Relaxed structures from a DFT study of one N2 molecule in amorphous SiO2 with one OH group to six Si (modelled as Si36O75H6)

They can include metastable forms, forms that only their symmetry keeps from distorting, and reference structures, such as a clean host or a free molecule. Many lattices were held, and may come from another functional. Learned potentials proposed many of the starting structures, and made any amorphous part.

A cell of the film with one added N2 (6 H, 2 N, 75 O and 36 Si atoms), relaxed in r2SCAN+rVV10:
119
Lattice="12.1212 -0.1404 -0.359 -0.1419 11.7578 -0.3131 -0.3611 -0.3112 11.8695" pbc="T T T"
O 7.889 0.937 -0.191
O 9.249 9.545 -0.227
O 0.407 0.029 0.038
Si 1.916 0.589 0.195
Si 7.592 4.304 0.226
O 10.45 1.334 0.301
O 8.785 3.296 0.631
O 7.922 5.835 0.592
O 1.745 2.101 0.728
Si 8.949 1.689 0.771
Si 2.202 3.64 0.778
O 6.261 3.745 0.937
O 2.541 11.364 0.922
O 3.428 7.671 1.166
Si 9.761 9.213 1.268
O 11.377 9.237 1.283
O 3.7 3.609 1.359
O 1.261 4.586 1.693
O 9.377 7.712 1.724
Si 5.079 4.185 1.928
Si 8.031 6.831 1.866
O 6.843 7.946 1.889
O 5.023 5.789 1.981
O 8.78 1.176 2.289
O 0.453 7.07 2.293
O 9.137 10.316 2.259
Si 3.966 6.907 2.48
Si 2.132 10.956 2.45
O 1.636 9.422 2.626
Si 0.234 8.624 2.684
Si 1.219 5.746 2.823
O 5.8 10.228 2.768
O 1.051 0.185 3.143
Si 6.143 8.698 3.138
O 8.05 5.853 3.154
O 2.73 6.19 3.234
Si 9.276 0.001 3.298
O 5.383 3.606 3.388
O 3.383 11.123 3.428
O 4.751 7.916 3.468
O 5.557 1.005 3.674
Si 4.966 11.248 3.718
O 10.773 0.35 3.819
O 11.655 8.577 3.785
O 0.331 2.557 4.047
O 0.442 5.181 4.115
H 7.969 6.155 4.066
Si 0.186 0.963 4.243
O 3.295 2.336 4.296
Si 4.923 2.361 4.285
O 7.136 8.641 4.408
O 8.273 -0.163 4.551
H 2.861 1.874 5.027
Si 0.231 3.859 5
H 8.157 0.564 5.178
O 10.857 3.686 5.295
Si 11.164 8.715 5.305
O 5.118 10.9 5.291
O 9.567 9.001 5.409
O 0.816 0.625 5.705
Si 8.025 8.638 5.739
H 5.984 10.737 5.689
O 5.493 2.572 5.786
O 11.517 7.349 6.093
O 1.322 3.859 6.196
O 7.934 7.109 6.293
O -0.141 10.051 6.364
O 4.509 4.972 6.481
H 5.121 5.681 6.71
Si 0.359 11.528 6.728
Si 10.43 4.05 6.808
O 7.354 9.659 6.832
N 7.953 1.426 6.861
O 8.968 4.742 6.852
Si 4.802 3.45 6.951
O 3.373 2.754 7.33
O 11.562 5.063 7.39
O 11.441 0.346 7.534
Si 8.503 6.175 7.493
Si 11.378 6.656 7.547
Si 1.944 3.471 7.632
O 10.452 2.759 7.766
O 1.86 -0.218 7.922
N 7.956 1.753 7.921
O 9.856 6.866 8.084
O 5.808 3.408 8.21
Si 11.577 1.751 8.331
O 0.934 2.478 8.415
Si 7.17 9.747 8.454
O 7.318 6.023 8.559
O 2.27 4.693 8.654
O 0.339 7.35 8.945
O 3.495 10.189 8.928
O 7.049 11.299 8.94
O 5.818 9.013 8.981
O 8.469 9.017 9.081
Si 2.072 10.921 9.054
H 7.324 5.344 9.254
O 0.873 9.882 9.362
Si 5.634 3.169 9.789
O 11.33 1.505 9.901
Si 4.648 9.646 9.923
O 9.851 11.001 9.897
O 5.668 1.587 10.11
Si 0.346 8.531 10.052
Si 2.856 4.671 10.163
O 10.938 8.59 10.158
Si 9.565 9.435 10.19
O 4.249 3.844 10.257
Si 6.461 0.247 10.542
O 6.911 3.922 10.49
O 2.267 0.234 10.597
O 3.109 6.179 10.652
O 5.271 10.89 10.77
O 4.007 8.586 10.937
Si 10.89 0.356 10.951
O 1.806 3.942 11.15
O 1.371 8.11 11.226
Si 2.883 7.555 11.457

A cell of the film with one added N2 (6 H, 2 N, 75 O and 36 Si atoms), relaxed in r2SCAN+rVV10:
119
Lattice="12.1212 -0.1404 -0.359 -0.1419 11.7578 -0.3131 -0.3611 -0.3112 11.8695" pbc="T T T"
O 7.904 0.94 -0.157
O 9.257 9.562 -0.195
O 0.418 0.043 0.066
Si 1.927 0.601 0.224
O 10.464 1.351 0.331
Si 7.602 4.317 0.26
O 7.933 5.848 0.622
O 8.794 3.306 0.66
Si 8.962 1.7 0.802
O 1.758 2.112 0.759
Si 2.212 3.652 0.805
O 6.273 3.76 0.975
O 2.551 11.374 0.95
O 3.433 7.684 1.194
Si 9.768 9.227 1.3
O 11.384 9.252 1.316
O 3.711 3.628 1.382
O 1.274 4.601 1.72
O 9.384 7.726 1.754
Si 8.037 6.846 1.895
O 6.851 7.963 1.913
Si 5.088 4.204 1.96
O 5.033 5.808 2.011
O 8.795 1.189 2.321
O 0.462 7.083 2.32
O 9.144 10.329 2.293
Si 3.975 6.926 2.509
Si 2.142 10.966 2.478
Si 0.242 8.636 2.714
O 1.645 9.433 2.653
O 5.813 10.249 2.79
Si 1.23 5.761 2.85
O 1.063 0.196 3.173
O 8.05 5.87 3.184
Si 6.152 8.719 3.162
Si 9.287 0.015 3.331
O 2.74 6.206 3.264
O 5.38 3.629 3.423
O 4.758 7.941 3.491
O 3.394 11.133 3.455
O 5.558 1.026 3.689
Si 4.977 11.268 3.739
O 11.668 8.587 3.816
O 10.785 0.359 3.853
O 0.342 2.568 4.075
O 0.455 5.193 4.142
H 7.95 6.168 4.096
Si 0.198 0.974 4.274
O 3.298 2.351 4.33
Si 4.926 2.377 4.313
O 7.147 8.664 4.431
O 8.281 -0.143 4.583
Si 0.243 3.87 5.027
H 2.868 1.88 5.057
H 8.171 0.585 5.211
O 10.868 3.698 5.32
Si 11.173 8.731 5.334
O 5.136 10.927 5.313
O 9.576 9.023 5.433
O 0.83 0.64 5.736
H 6.004 10.769 5.708
O 5.501 2.581 5.813
Si 8.035 8.655 5.763
O 11.517 7.366 6.127
O 1.333 3.872 6.224
O 7.949 7.123 6.307
O -0.129 10.067 6.391
O 4.582 4.994 6.53
Si 10.439 4.062 6.833
Si 0.373 11.542 6.757
N 7.981 1.42 6.903
O 8.975 4.75 6.874
H 5.122 5.693 6.917
O 7.365 9.671 6.861
Si 4.825 3.458 6.986
O 3.389 2.771 7.358
O 11.568 5.078 7.416
Si 8.506 6.184 7.508
O 11.455 0.36 7.565
Si 11.377 6.669 7.578
Si 1.958 3.484 7.658
O 10.465 2.771 7.792
O 1.874 -0.206 7.95
N 7.977 1.756 7.961
O 9.853 6.871 8.114
O 5.826 3.391 8.247
Si 11.591 1.766 8.36
O 0.949 2.493 8.443
Si 7.179 9.758 8.482
O 7.306 6.029 8.561
O 2.283 4.708 8.68
O 0.338 7.361 8.978
O 5.828 9.021 9.007
O 3.507 10.201 8.96
O 7.054 11.31 8.972
O 8.479 9.031 9.113
Si 2.084 10.932 9.083
H 7.319 5.36 9.267
O 0.884 9.893 9.388
Si 5.644 3.171 9.827
O 11.343 1.521 9.93
O 9.859 11.019 9.927
Si 4.659 9.653 9.953
Si 0.353 8.545 10.081
O 5.673 1.592 10.161
Si 2.864 4.68 10.191
O 10.946 8.609 10.19
Si 9.573 9.453 10.222
O 4.257 3.853 10.283
O 6.918 3.932 10.524
O 2.278 0.246 10.626
Si 6.471 0.251 10.58
O 3.115 6.188 10.682
O 5.285 10.891 10.806
Si 10.901 0.372 10.979
O 4.017 8.591 10.962
O 1.813 3.949 11.175
O 1.379 8.122 11.254
Si 2.89 7.565 11.484

A cell of the film with one added N2 (6 H, 2 N, 75 O and 36 Si atoms), relaxed in r2SCAN+rVV10:
119
Lattice="12.1212 -0.1404 -0.359 -0.1419 11.7578 -0.3131 -0.3611 -0.3112 11.8695" pbc="T T T"
O 0.236 11.751 -0.316
O 7.916 0.876 -0.211
O 9.23 9.568 -0.228
Si 1.889 0.537 0.17
O 10.464 1.362 0.249
Si 7.575 4.291 0.176
O 7.9 5.824 0.542
O 8.76 3.28 0.591
Si 8.959 1.678 0.728
O 1.728 2.046 0.714
Si 2.187 3.585 0.736
O 6.238 3.739 0.878
O 2.497 11.3 0.9
O 3.411 7.612 1.145
O 3.684 3.564 1.317
Si 9.719 9.221 1.272
O 11.335 9.224 1.301
O 1.245 4.547 1.634
O 9.323 7.713 1.7
Si 7.993 6.807 1.829
Si 5.063 4.131 1.893
O 6.786 7.901 1.864
O 4.99 5.729 2.009
O 0.409 7.028 2.24
O 8.809 1.182 2.252
O 9.093 10.315 2.277
Si 2.073 10.904 2.426
Si 3.926 6.855 2.473
O 1.597 9.368 2.62
Si 0.19 8.571 2.673
Si 1.172 5.702 2.769
O 5.734 10.175 2.761
O 0.993 0.135 3.108
O 8.024 5.813 3.103
Si 6.098 8.646 3.124
O 2.674 6.148 3.212
Si 9.247 0.019 3.298
O 5.395 3.487 3.318
O 3.318 11.102 3.41
O 4.707 7.866 3.463
Si 4.888 11.157 3.736
O 5.579 0.905 3.753
O 11.627 8.481 3.782
O 10.745 0.282 3.85
O 0.306 2.496 4.045
O 0.37 5.124 4.038
H 7.945 6.097 4.022
Si 0.156 0.902 4.24
O 3.284 2.256 4.229
Si 4.906 2.297 4.266
H 7.437 0.597 4.422
O 7.115 8.626 4.374
O 8.22 0.037 4.547
H 2.829 1.835 4.972
Si 0.191 3.823 4.963
O 10.827 3.643 5.268
Si 11.13 8.647 5.299
O 5.023 10.766 5.296
O 9.538 8.98 5.385
O 0.819 0.543 5.681
Si 7.996 8.605 5.713
H 5.882 10.651 5.728
O 5.465 2.554 5.751
O 1.313 3.879 6.131
O 11.432 7.274 6.098
O 7.905 7.068 6.238
O -0.14 9.967 6.347
O 4.664 4.96 6.654
Si 0.349 11.452 6.706
Si 10.348 3.967 6.776
O 8.899 4.685 6.789
O 7.322 9.615 6.811
Si 4.826 3.381 6.975
H 5.284 5.573 7.073
O 3.347 2.748 7.286
O 11.468 4.977 7.403
Si 8.431 6.11 7.436
O 11.422 0.265 7.499
Si 1.906 3.454 7.571
Si 11.291 6.575 7.55
O 1.703 11.479 7.594
O 10.335 2.646 7.698
O 9.765 6.788 8.082
O 5.849 3.153 8.199
Si 11.518 1.694 8.254
O 0.856 2.457 8.294
Si 7.15 9.737 8.43
O 7.202 5.938 8.457
O 2.211 4.659 8.618
O 0.253 7.279 8.945
O 3.501 10.161 8.924
O 7.01 11.298 8.9
O 5.812 8.977 8.962
Si 2.061 10.861 9.039
O 8.446 9.012 9.074
H 7.241 5.29 9.184
O 0.877 9.802 9.337
O 11.335 1.478 9.839
Si 5.621 3.082 9.784
Si 4.643 9.591 9.915
O 9.823 10.997 9.87
Si 0.309 8.472 10.038
Si 2.829 4.618 10.113
O 5.617 1.531 10.223
O 4.238 3.817 10.16
O 10.909 8.579 10.152
Si 9.541 9.435 10.182
O 6.89 3.887 10.444
N 10.15 4.811 10.546
O 2.246 0.18 10.578
Si 6.453 0.19 10.55
O 3.072 6.117 10.634
O 5.292 10.807 10.785
Si 10.88 0.348 10.903
N 11.071 5.322 10.905
O 3.98 8.522 10.906
O 1.801 3.852 11.095
O 1.339 8.045 11.209
Si 2.853 7.496 11.435

A cell of the film with one added N2 (6 H, 2 N, 75 O and 36 Si atoms), relaxed in r2SCAN+rVV10:
119
Lattice="11.6697 0.0801 -0.1627 0.0801 11.7104 -0.3259 -0.1618 -0.3244 12.2447" pbc="T T T"
O 9.538 11.679 -0.374
O 7.984 6.93 -0.212
O 1.979 2.811 -0.071
Si 1.957 4.404 0.163
O 1.588 8.56 0.187
Si 1.686 1.265 0.265
O 0.116 1.02 0.378
O 9.586 2.532 0.549
Si 5.351 2.564 0.478
O 4.854 1.031 0.738
O 6.945 2.651 0.679
Si 10.291 1.077 0.799
Si 8.271 7.081 1.364
O 4.605 3.511 1.54
O 2.395 0.803 1.649
O 2.22 4.717 1.725
O 9.682 6.326 1.69
Si 1.277 8.607 1.78
O 4.291 10.615 1.849
Si 3.95 0.473 1.984
O 8.449 8.592 1.968
O 7.007 6.396 2.139
O 0.317 9.877 2.064
O 0.536 7.204 2.153
O 10.315 0.791 2.385
Si 3.656 4.475 2.429
O 4.406 5.875 2.574
O 2.649 8.725 2.638
Si 10.882 6.732 2.725
O 5.266 8.328 2.654
Si 4.092 9.401 2.903
H 0.409 10.428 2.854
Si 5.664 6.79 2.954
O 4.335 1.236 3.334
Si 8.992 8.818 3.496
O 11.231 5.412 3.571
O 10.321 7.911 3.694
O 3.375 3.719 3.82
Si 10.716 1.273 3.868
O 11.078 2.846 3.875
O 9.282 10.345 3.885
Si 3.841 2.3 4.431
O 4.205 9.948 4.431
O 0.387 0.36 4.493
O 5.932 6.566 4.538
O 7.886 8.292 4.535
Si 10.721 4.26 4.557
O 7.053 -0.035 4.933
O 9.522 1.036 4.934
O 9.125 4.348 4.901
Si 8.686 11.437 4.936
N 1.654 7.08 5.07
O 2.595 1.693 5.242
N 2.738 6.847 5.165
O 5.143 2.54 5.329
Si 7.003 7.347 5.467
H 6.35 0.078 5.587
Si 1.458 0.649 5.69
O 2.228 10.957 5.801
Si 3.764 10.424 5.911
O 11.494 4.424 5.979
O 7.887 6.256 6.249
Si 8.327 4.713 6.273
O 6.287 8.299 6.527
O 8.894 10.994 6.49
O 7.082 3.747 6.55
Si 5.543 3.304 6.678
O 4.618 -0.038 6.754
O 4.557 4.583 6.833
O 0.685 1.343 6.911
O 3.932 9.239 7.002
O 9.355 4.576 7.529
Si 10.978 4.592 7.504
Si 5.154 8.376 7.659
O 11.115 10.296 7.714
Si 9.807 11.252 7.797
O 5.375 2.233 7.882
O 2.367 5.715 7.937
O 1.089 8.117 7.914
Si 3.965 5.469 8.047
O 10.164 1.108 8.124
O 4.641 6.92 8.089
Si 4.784 0.766 8.184
O 11.475 5.959 8.17
Si -0.039 1.691 8.302
O 11.52 3.36 8.39
Si 1.211 6.64 8.584
Si 0.646 9.483 8.674
O 1.93 10.462 8.73
O 3.358 0.876 8.946
O 5.832 9.054 8.945
H 8.197 5.59 9.048
O 5.804 -0.044 9.122
O 9.053 10.97 9.185
O 4.289 4.577 9.341
O 0.817 1.127 9.533
O 7.373 5.77 9.523
Si 2.122 0.188 9.724
Si 5.82 10.399 9.826
O 1.431 6.854 10.175
O 0.194 9.142 10.199
O 4.449 10.32 10.66
O 7.988 1.391 10.773
O 7.094 10.594 10.803
Si 8.331 -0.209 10.895
Si 4.442 4.328 10.907
Si 7.257 5.41 11.091
Si 0.54 7.849 11.131
O 4.783 2.756 11.231
H -0.069 4.298 11.207
O 2.231 0.087 11.332
H 4.307 10.99 11.341
O 8.089 4.029 11.386
O 10.789 7.279 11.388
O 5.683 5.211 11.462
O 3.039 4.727 11.597
H 10.852 6.442 11.876
Si 8.073 2.52 11.95
O 0.347 4.682 11.991

A cell of the film with one added N2 (6 H, 2 N, 75 O and 36 Si atoms), relaxed in r2SCAN+rVV10:
119
Lattice="11.6697 0.0801 -0.1627 0.0801 11.7104 -0.3259 -0.1618 -0.3244 12.2447" pbc="T T T"
O 9.524 11.693 -0.369
O 7.957 6.935 -0.211
O 1.979 2.794 -0.042
Si 1.932 4.385 0.187
O 1.613 8.571 0.154
Si 1.68 1.246 0.27
O 0.105 1.026 0.37
Si 5.331 2.575 0.483
O 9.593 2.548 0.551
O 4.819 1.046 0.731
O 6.927 2.63 0.696
Si 10.286 1.079 0.802
Si 8.266 7.079 1.365
O 4.611 3.526 1.559
O 2.373 0.779 1.659
O 2.217 4.688 1.749
O 9.675 6.314 1.689
Si 1.285 8.605 1.746
O 4.286 10.624 1.845
Si 3.935 0.478 1.986
O 8.458 8.588 1.97
O 0.319 9.876 2.019
O 0.545 7.199 2.112
O 7.003 6.4 2.153
O 10.318 0.792 2.386
Si 3.657 4.481 2.449
O 4.39 5.893 2.57
O 5.262 8.345 2.609
O 2.641 8.728 2.633
Si 10.896 6.733 2.696
H 0.406 10.417 2.816
Si 5.648 6.813 2.942
Si 4.085 9.406 2.892
O 4.327 1.246 3.33
Si 9.013 8.805 3.496
O 11.251 5.423 3.557
O 10.361 7.922 3.668
O 3.401 3.733 3.849
Si 10.724 1.28 3.867
O 11.077 2.855 3.859
O 9.285 10.331 3.902
Si 3.853 2.303 4.444
O 4.213 9.945 4.423
O 0.397 0.372 4.49
Si 10.736 4.272 4.546
O 5.869 6.632 4.538
O 7.931 8.23 4.531
O 7.056 -0.049 4.907
O 9.527 1.035 4.927
O 9.139 4.363 4.894
Si 8.687 11.439 4.932
O 2.608 1.693 5.253
O 5.163 2.52 5.339
Si 6.991 7.345 5.464
H 6.358 0.129 5.551
Si 1.469 0.646 5.691
O 2.234 10.948 5.79
Si 3.768 10.411 5.906
O 11.508 4.429 5.964
O 7.793 6.195 6.241
Si 8.336 4.69 6.272
O 6.336 8.339 6.527
O 8.88 11.022 6.494
O 7.138 3.666 6.564
Si 5.581 3.281 6.688
O 4.611 -0.049 6.771
O 4.627 4.582 6.842
O 0.7 1.331 6.917
O 3.946 9.214 6.985
O 9.379 4.615 7.523
Si 11.006 4.612 7.494
Si 5.187 8.385 7.65
O 11.125 10.36 7.705
O 2.42 5.793 7.829
Si 9.807 11.302 7.788
O 5.378 2.224 7.896
O 1.072 8.154 7.853
Si 4 5.486 8.025
O 10.155 1.158 8.098
O 11.53 5.974 8.14
O 4.724 6.913 8.08
N 9.218 8.007 8.109
Si 4.771 0.764 8.196
Si -0.034 1.71 8.296
O 11.548 3.375 8.366
Si 1.255 6.679 8.516
Si 0.647 9.509 8.64
O 1.942 10.474 8.713
O 5.841 9.067 8.945
O 3.347 0.896 8.955
O 5.784 -0.036 9.149
H 8.16 5.437 9.068
N 8.835 8.126 9.147
O 9.063 11.03 9.184
O 4.23 4.604 9.347
O 0.796 1.126 9.538
O 7.341 5.678 9.527
Si 2.11 0.197 9.721
Si 5.815 10.399 9.841
O 1.521 6.909 10.104
O 0.203 9.152 10.166
O 4.45 10.291 10.68
O 7.973 1.411 10.786
O 7.1 10.6 10.802
Si 8.323 -0.188 10.895
Si 4.392 4.354 10.914
Si 7.218 5.404 11.113
Si 0.594 7.856 11.077
O 4.756 2.787 11.245
O 2.222 0.078 11.329
O 10.876 7.21 11.318
H 4.279 10.969 11.348
O 8.061 4.04 11.45
O 5.637 5.234 11.473
O 2.98 4.742 11.605
H 11.011 6.314 11.672
H 11.249 4.053 11.881
Si 8.053 2.521 11.976
O 0.303 4.616 11.995

A cell of the film with one added N2 (6 H, 2 N, 75 O and 36 Si atoms), relaxed in r2SCAN+rVV10:
119
Lattice="11.6697 0.0801 -0.1627 0.0801 11.7104 -0.3259 -0.1618 -0.3244 12.2447" pbc="T T T"
O 9.542 11.656 -0.364
O 7.964 6.896 -0.167
N 4.489 8.096 -0.175
O 1.967 2.807 -0.041
Si 1.962 4.406 0.142
O 1.523 8.554 0.169
Si 1.679 1.26 0.286
O 0.112 1.004 0.403
Si 5.346 2.556 0.455
O 9.581 2.507 0.574
O 6.94 2.643 0.644
O 4.851 1.024 0.734
Si 10.287 1.054 0.817
Si 8.264 7.06 1.405
O 4.613 3.526 1.506
O 2.397 0.793 1.666
O 2.246 4.76 1.69
O 9.676 6.303 1.732
Si 1.268 8.588 1.773
O 4.291 10.589 1.829
Si 3.953 0.45 1.979
O 8.459 8.579 1.985
O 0.53 7.186 2.149
O 0.329 9.869 2.079
O 7.008 6.39 2.199
O 10.299 0.759 2.401
Si 3.664 4.476 2.413
O 4.419 5.865 2.626
O 2.659 8.679 2.602
Si 10.889 6.724 2.746
O 5.282 8.331 2.745
Si 4.081 9.389 2.899
H 0.406 10.396 2.887
Si 5.668 6.787 3.018
O 4.359 1.211 3.323
Si 9.009 8.812 3.51
O 11.254 5.428 3.62
O 10.351 7.923 3.702
O 11.02 2.854 3.848
O 3.358 3.683 3.776
Si 10.687 1.275 3.875
O 9.281 10.34 3.903
Si 3.846 2.28 4.406
O 4.133 9.982 4.411
O 0.362 0.381 4.518
O 7.918 8.255 4.545
Si 10.703 4.259 4.568
O 5.931 6.565 4.605
O 7.037 -0.074 4.946
O 9.49 1.042 4.939
O 9.11 4.4 4.913
Si 8.673 11.431 4.948
O 2.605 1.672 5.222
O 5.15 2.542 5.296
Si 7.016 7.363 5.508
H 6.331 0.053 5.594
Si 1.447 0.667 5.701
O 2.191 10.971 5.838
Si 3.727 10.432 5.903
O 11.479 4.353 5.992
Si 8.316 4.731 6.297
O 7.88 6.279 6.324
O 7.063 3.769 6.544
O 6.318 8.375 6.527
O 8.899 11.002 6.502
O 4.596 -0.035 6.733
Si 5.528 3.308 6.65
O 4.515 4.565 6.796
O 0.703 1.399 6.917
O 3.917 9.233 6.974
O 9.347 4.554 7.544
Si 10.97 4.572 7.512
Si 5.152 8.393 7.634
O 11.15 10.319 7.684
Si 9.835 11.263 7.792
O 5.359 2.24 7.855
O 2.38 5.739 7.939
O 1.093 8.122 7.901
Si 3.976 5.474 8.018
O 4.691 6.905 7.994
O 10.185 1.119 8.125
O 11.469 5.964 8.118
Si 4.792 0.766 8.159
Si -0.018 1.705 8.319
O 11.526 3.371 8.435
Si 1.2 6.644 8.564
Si 0.651 9.485 8.667
O 1.949 10.44 8.768
O 5.867 -0.04 9.043
O 3.388 0.851 8.962
O 5.775 9.062 8.953
H 8.206 5.638 9.072
O 9.106 10.96 9.19
O 4.334 4.593 9.312
O 0.847 1.119 9.531
O 7.379 5.78 9.554
Si 2.147 0.173 9.744
Si 5.841 10.437 9.783
O 1.36 6.837 10.165
O 0.148 9.131 10.174
O 4.474 10.482 10.622
O 8.023 1.379 10.764
O 7.116 10.587 10.764
Si 8.362 -0.222 10.887
Si 4.452 4.288 10.872
N 4.105 7.58 10.997
H -0.028 4.364 11.146
Si 7.273 5.378 11.112
Si 0.474 7.84 11.115
O 4.763 2.709 11.196
H 4.415 11.15 11.323
O 2.222 0.088 11.353
O 8.135 4.013 11.384
O 10.719 7.277 11.374
O 3.039 4.692 11.538
O 5.707 5.12 11.472
Si 8.09 2.503 11.946
H 10.777 6.458 11.89
O 0.356 4.69 11.972

A cell of the film with one added N2 (6 H, 2 N, 75 O and 36 Si atoms), relaxed in r2SCAN+rVV10:
119
Lattice="11.6697 0.0801 -0.1627 0.0801 11.7104 -0.3259 -0.1618 -0.3244 12.2447" pbc="T T T"
O 9.518 11.685 -0.374
O 7.978 6.885 -0.179
O 1.958 2.797 -0.029
Si 1.932 4.391 0.194
O 1.637 8.558 0.162
Si 1.67 1.246 0.286
O 0.095 1.025 0.401
Si 5.307 2.557 0.402
O 6.908 2.599 0.524
O 9.57 2.552 0.481
O 4.81 1.032 0.701
Si 10.261 1.092 0.794
Si 8.29 7.055 1.391
O 4.627 3.521 1.494
O 2.381 0.782 1.669
O 2.253 4.697 1.749
O 9.705 6.305 1.723
Si 1.311 8.605 1.754
O 4.302 10.614 1.833
Si 3.946 0.469 1.974
O 8.471 8.572 1.978
O 0.353 9.884 2.014
O 0.57 7.202 2.128
O 7.032 6.388 2.186
O 10.261 0.838 2.384
Si 3.704 4.472 2.425
O 4.434 5.882 2.571
O 2.668 8.718 2.639
Si 10.926 6.745 2.724
O 5.29 8.339 2.653
H 0.413 10.418 2.819
Si 4.107 9.407 2.898
Si 5.679 6.802 2.974
N 7.611 2.642 3.219
O 4.37 1.242 3.308
N 6.91 3.483 3.408
Si 9.024 8.806 3.501
O 11.284 5.452 3.61
O 10.392 7.954 3.673
O 3.469 3.721 3.825
Si 10.668 1.307 3.873
O 10.995 2.889 3.885
O 9.261 10.343 3.883
Si 3.867 2.281 4.427
O 4.213 9.977 4.418
O 0.348 0.402 4.481
Si 10.723 4.313 4.589
O 5.905 6.617 4.57
O 7.968 8.213 4.554
O 9.136 4.493 4.942
Si 8.673 11.424 4.948
O 7.036 -0.059 4.96
O 9.498 1.031 4.957
O 2.578 1.691 5.179
O 5.137 2.456 5.383
Si 6.998 7.371 5.498
H 6.338 0.07 5.616
Si 1.441 0.664 5.664
O 2.207 10.965 5.76
Si 3.743 10.438 5.894
O 11.497 4.416 6.008
Si 8.314 4.749 6.325
O 7.784 6.266 6.362
O 7.105 3.715 6.538
O 6.307 8.407 6.5
O 8.9 10.963 6.493
Si 5.564 3.272 6.694
O 4.581 -0.023 6.767
O 4.575 4.546 6.824
O 0.707 1.359 6.908
O 3.913 9.243 6.973
Si 10.979 4.596 7.534
O 9.354 4.605 7.564
Si 5.153 8.401 7.621
O 11.154 10.299 7.681
O 2.383 5.745 7.85
Si 9.834 11.233 7.783
O 5.402 2.227 7.922
O 1.103 8.124 7.872
Si 3.974 5.48 7.996
O 4.684 6.913 7.978
O 10.173 1.092 8.104
Si 4.779 0.766 8.201
O 11.496 5.967 8.173
Si -0.035 1.689 8.297
O 11.51 3.349 8.397
Si 1.237 6.649 8.542
Si 0.68 9.486 8.646
O 1.964 10.468 8.716
O 5.79 9.035 8.95
O 3.368 0.894 8.985
O 5.804 -0.068 9.111
H 8.135 5.786 9.076
O 9.106 10.918 9.18
O 4.255 4.644 9.335
O 0.811 1.114 9.531
O 7.288 5.832 9.541
Si 2.123 0.19 9.735
Si 5.816 10.384 9.823
O 1.5 6.875 10.129
O 0.235 9.148 10.174
Si 8.432 11.475 10.535
O 8.032 1.365 10.68
O 4.46 10.332 10.681
O 7.112 10.573 10.772
Si 4.378 4.351 10.894
Si 7.213 5.408 11.095
Si 0.599 7.852 11.095
O 4.689 2.764 11.177
O 2.206 0.076 11.345
O 8.062 4.02 11.311
O 10.865 7.247 11.353
H 4.342 11.009 11.361
O 5.644 5.186 11.481
O 2.967 4.74 11.584
H 10.981 6.351 11.714
Si 8.06 2.501 11.847
H 11.251 4.066 11.874
O 0.3 4.635 12.033

A cell of the film with one added N2 (6 H, 2 N, 75 O and 36 Si atoms), relaxed in r2SCAN+rVV10:
119
Lattice="11.6697 0.0801 -0.1627 0.0801 11.7104 -0.3259 -0.1618 -0.3244 12.2447" pbc="T T T"
O 9.59 11.691 -0.394
O 8.055 6.899 -0.193
Si 2.012 4.409 0.141
O 1.673 8.548 0.136
Si 1.722 1.281 0.249
O 0.148 1.071 0.375
Si 5.358 2.574 0.377
O 9.597 2.547 0.515
O 6.955 2.628 0.514
O 4.86 1.048 0.677
Si 10.319 1.104 0.784
Si 8.341 7.067 1.381
O 4.661 3.538 1.46
O 2.429 0.835 1.642
O 2.284 4.71 1.703
O 9.744 6.307 1.737
Si 1.348 8.607 1.728
O 4.324 10.64 1.814
Si 3.987 0.499 1.95
O 8.528 8.584 1.965
O 0.387 9.886 1.978
O 0.608 7.203 2.107
O 7.064 6.412 2.157
O 10.339 0.819 2.371
Si 3.735 4.491 2.387
O 4.465 5.903 2.533
O 5.321 8.363 2.627
O 2.702 8.732 2.616
Si 10.974 6.749 2.724
H 0.442 10.419 2.782
Si 5.709 6.823 2.942
Si 4.138 9.429 2.876
N 7.67 2.66 3.199
O 4.415 1.267 3.286
N 6.96 3.496 3.381
Si 9.076 8.814 3.49
O 11.345 5.465 3.619
O 10.447 7.966 3.667
O 3.5 3.744 3.79
Si 10.724 1.309 3.856
O 11.05 2.892 3.858
O 9.306 10.35 3.878
Si 3.906 2.309 4.401
O 4.245 9.996 4.398
O 0.401 0.409 4.482
O 5.934 6.634 4.538
O 8.015 8.21 4.531
Si 10.779 4.308 4.574
O 7.08 -0.029 4.932
O 9.548 1.042 4.935
O 9.194 4.49 4.928
Si 8.714 11.441 4.929
O 2.624 1.717 5.162
O 5.175 2.492 5.356
Si 7.036 7.372 5.469
H 6.38 0.078 5.59
Si 1.493 0.689 5.659
O 2.263 10.996 5.768
Si 3.797 10.46 5.88
O 11.55 4.387 6
Si 8.361 4.748 6.303
O 7.814 6.257 6.326
O 7.163 3.703 6.524
O 6.357 8.411 6.475
O 8.925 10.984 6.477
O 4.647 -0.007 6.748
Si 5.611 3.294 6.671
O 4.653 4.594 6.794
O 0.758 1.395 6.9
O 3.97 9.265 6.96
O 9.402 4.623 7.547
Si 11.027 4.595 7.518
Si 5.213 8.428 7.607
O 11.182 10.306 7.659
O 2.448 5.767 7.817
O 1.134 8.131 7.839
Si 9.865 11.246 7.764
O 5.42 2.256 7.901
Si 4.04 5.51 7.975
O 4.74 6.948 7.989
O 10.213 1.103 8.078
Si 4.82 0.787 8.183
O 11.559 5.961 8.154
Si 0.005 1.697 8.288
O 11.54 3.358 8.416
Si 1.294 6.66 8.509
Si 0.705 9.487 8.623
O 1.991 10.463 8.703
O 5.867 9.078 8.919
O 3.398 0.889 8.954
H 8.241 5.751 9.048
O 5.849 -0.024 9.109
O 9.141 10.937 9.164
O 4.32 4.657 9.302
O 0.848 1.111 9.517
O 7.403 5.847 9.519
Si 2.161 0.184 9.716
Si 5.872 10.416 9.808
O 1.549 6.88 10.098
O 0.254 9.131 10.146
O 8.098 1.387 10.679
O 4.509 10.34 10.656
O 7.158 10.608 10.769
Si 8.408 -0.215 10.855
Si 4.469 4.365 10.86
O 4.767 2.775 11.142
Si 7.307 5.421 11.072
Si 0.635 7.842 11.07
H -0.046 4.229 11.23
O 2.247 0.074 11.325
O 8.144 4.031 11.301
O 10.899 7.237 11.325
H 4.385 11.009 11.344
O 5.734 5.201 11.438
O 3.074 4.761 11.568
H 10.994 6.394 11.798
Si 8.12 2.518 11.853
O 0.39 4.665 11.975
O 1.882 2.493 12.133
